Relaxed structures: P63/mmc Mg(0001) on Fd-3m NdPt2(111)

3 cells of Mg(0001) on 1 of NdPt2(111), with [01-10] along [10-1]; the film is strained by +0.6% and +0.6% in the plane and −0.1% along its normal. The learned potential PET-MAD placed the film on the substrate, for up to three pairs of terminations. DFT then relaxed up to 6 Å on each side of the interface, with the rest of the substrate held and the rest of the film rigid, and the same atoms of each slab alone.

The interface (15 Mg, 6 Nd and 12 Pt atoms), relaxed in r2SCAN+rVV10:
33
Lattice="5.473 0 0 -2.7365 4.7397 0 0 0 38.4" pbc="T T F"
Nd -0.001 0.01 6.538
Pt 2.743 0.013 8.063
Pt 1.388 2.369 8.066
Pt 4.107 2.363 8.058
Nd 0.001 0.004 9.828
Pt 0 3.16 10.348
Nd 2.734 1.583 10.914
Pt 0 1.58 12.612
Pt -1.368 3.95 12.612
Pt 1.368 3.95 12.612
Nd 2.732 1.581 14.295
Pt 5.471 0 14.835
Nd -0.008 3.162 15.363
Pt 1.358 0.8 17.045
Pt 4.092 0.778 17.038
Pt 2.74 3.155 17.042
Nd -0.01 3.158 18.655
Pt 2.735 1.575 19.335
Mg 1.82 0.075 21.379
Mg 4.492 1.519 21.372
Mg 1.901 3.112 21.378
Mg 0.008 0.004 23.983
Mg 0.013 3.159 23.956
Mg 2.749 1.584 24.055
Mg -0.903 1.577 26.567
Mg 1.833 3.157 26.567
Mg -0.903 4.737 26.567
Mg 2.746 1.574 29.157
Mg 0.009 3.154 29.157
Mg -2.727 4.734 29.157
Mg -0.903 1.577 31.767
Mg 1.834 3.157 31.767
Mg -0.903 4.737 31.767

The strained slab of P63/mmc Mg(0001) alone (15 Mg atoms), relaxed in r2SCAN+rVV10:
15
Lattice="5.473 0 0 -2.7365 4.7397 0 0 0 24" pbc="T T F"
Mg 4.56 1.565 6.804
Mg 1.824 3.144 6.806
Mg -0.912 4.725 6.805
Mg 2.736 1.563 9.414
Mg -0.002 3.144 9.412
Mg 2.734 4.724 9.411
Mg 4.562 1.565 11.996
Mg 1.826 3.145 11.996
Mg -0.911 4.725 11.996
Mg 2.738 1.561 14.587
Mg 0.002 3.141 14.587
Mg 2.738 4.721 14.587
Mg 4.563 1.565 17.196
Mg 1.826 3.145 17.196
Mg -0.91 4.725 17.196

The interface (15 Mg, 6 Nd and 12 Pt atoms), relaxed in r2SCAN+rVV10:
33
Lattice="5.473 0 0 -2.7365 4.7397 0 0 0 38.4" pbc="T T F"
Pt 2.736 0.031 7.247
Pt 1.391 2.363 7.243
Pt 4.085 2.362 7.243
Nd 5.471 0.003 8.336
Pt -0.001 3.158 9.447
Nd 2.733 1.581 9.934
Pt 0 1.58 11.661
Pt -1.368 3.95 11.661
Pt 1.368 3.95 11.661
Nd 2.736 1.58 13.337
Pt 5.467 0.003 13.879
Nd -0.005 3.164 14.357
Pt 1.385 0.79 16.113
Pt 4.103 0.8 16.129
Pt 2.74 3.152 16.117
Nd 0.014 3.159 17.624
Pt 2.738 1.584 18.518
Nd 0.004 0.002 18.719
Mg 2.73 0.012 20.754
Mg 1.388 2.378 20.763
Mg 4.109 2.357 20.754
Mg 0.009 0.004 22.625
Mg 2.74 1.589 23.395
Mg 0.007 3.166 23.381
Mg 1.829 0.006 25.839
Mg -0.908 1.586 25.839
Mg 1.829 3.166 25.839
Mg 0.005 0.003 28.429
Mg 2.741 1.583 28.429
Mg 0.005 3.162 28.429
Mg 1.829 0.006 31.039
Mg -0.907 1.586 31.039
Mg 1.829 3.166 31.039

The slab of Fd-3m NdPt2(111) alone (6 Nd and 12 Pt atoms), relaxed in r2SCAN+rVV10:
18
Lattice="5.473 0 0 -2.7365 4.7397 0 0 0 25.6" pbc="T T F"
Pt 2.736 0.031 6.887
Pt 1.391 2.363 6.883
Pt 4.085 2.362 6.883
Nd 5.471 0.003 7.975
Pt -0.001 3.158 9.087
Nd 2.733 1.581 9.573
Pt 0 1.58 11.3
Pt -1.368 3.95 11.3
Pt 1.368 3.95 11.3
Nd 2.736 1.58 12.976
Pt 5.466 0.004 13.51
Nd -0.008 3.164 14.021
Pt 1.374 0.782 15.745
Pt 2.745 3.157 15.744
Pt 4.116 0.782 15.781
Nd 0.012 3.152 17.317
Pt 2.714 1.593 18.012
Nd 5.466 0.003 18.51

The interface (15 Mg, 6 Nd and 12 Pt atoms), relaxed in r2SCAN+rVV10:
33
Lattice="5.473 0 0 -2.7365 4.7397 0 0 0 40.32" pbc="T T F"
Pt 0.013 3.182 7.419
Nd 2.734 1.586 7.699
Pt -0.008 1.581 9.641
Pt -1.364 3.956 9.646
Pt 1.375 3.941 9.65
Nd 2.735 1.58 11.25
Pt 2.736 4.738 11.885
Nd -0.004 3.16 12.442
Pt 1.368 0.79 14.131
Pt 4.105 0.79 14.131
Pt 2.736 3.16 14.131
Nd 0.001 3.158 15.843
Pt 2.732 1.581 16.371
Nd 5.466 0.002 16.736
Pt 1.376 2.357 18.622
Pt 4.109 2.361 18.618
Pt 0.004 4.731 18.615
Nd 2.74 4.728 19.863
Mg 2.753 1.563 21.111
Mg 0.015 3.143 21.06
Mg 2.676 4.714 22.901
Mg 0.968 1.608 25.232
Mg -1.766 3.104 25.244
Mg 0.89 4.725 25.297
Mg 2.762 1.564 27.864
Mg 0.026 3.144 27.864
Mg -2.711 4.724 27.864
Mg 0.938 1.56 30.454
Mg -1.798 3.14 30.454
Mg 0.938 4.72 30.454
Mg 2.763 1.564 33.064
Mg 0.026 3.144 33.064
Mg -2.71 4.724 33.064
